Relaxed point defects in Rh11Gd5 (F-43m)

Each is one defect in a periodic cell, named by the atoms that it adds and removes. Nearby atoms may have rearranged, and its site needn't be the most stable one. Unless it was free, the lattice is the bulk crystal's, which may come from another functional.

One Rh vacancy (Gd15Rh32, net moment 105.4 μB), relaxed in r2SCAN:
47
Lattice="7.5046 0 -7.5046 -7.5046 -7.5046 0 0 7.5046 -7.5046" pbc="T T T"
Gd 3.752 3.752 -14.902
Gd 1.597 1.597 -13.412
Gd 5.908 5.908 -13.412
Rh 0.969 -0.969 -12.153
Rh -0.969 0.969 -12.153
Rh 4.681 2.824 -12.186
Rh 2.824 4.681 -12.186
Gd 3.752 0.107 -11.257
Gd 0.107 3.752 -11.257
Gd 7.398 3.752 -11.257
Gd 3.752 7.398 -11.257
Rh -0.943 -0.943 -10.32
Rh 0.943 0.943 -10.32
Rh 2.824 2.824 -10.328
Rh 4.681 4.681 -10.328
Gd 1.887 -1.887 -9.392
Gd -1.887 1.887 -9.392
Gd 5.908 1.597 -9.102
Gd 1.597 5.908 -9.102
Rh 0.969 -4.648 -8.474
Rh 4.648 -0.969 -8.474
Rh -4.648 0.969 -8.474
Rh -0.969 4.648 -8.474
Rh -0.943 -2.815 -8.448
Rh -2.815 -0.943 -8.448
Rh 2.815 0.943 -8.448
Rh 0.943 2.815 -8.448
Gd 3.752 3.752 -7.611
Gd 0 0 -7.505
Rh 0.943 -2.815 -6.561
Rh 2.815 -0.943 -6.561
Rh -2.815 0.943 -6.561
Rh -0.943 2.815 -6.561
Rh -0.969 -4.648 -6.535
Rh -4.648 -0.969 -6.535
Rh 4.648 0.969 -6.535
Rh 0.969 4.648 -6.535
Gd -1.887 -1.887 -5.618
Gd 1.887 1.887 -5.618
Rh -2.825 -4.679 -4.679
Rh -4.679 -2.825 -4.679
Rh 0.943 -0.943 -4.69
Rh -0.943 0.943 -4.69
Rh -0.969 -0.969 -2.857
Rh 0.969 0.969 -2.857
Rh -4.679 -4.679 -2.825
Rh -2.825 -2.825 -2.825
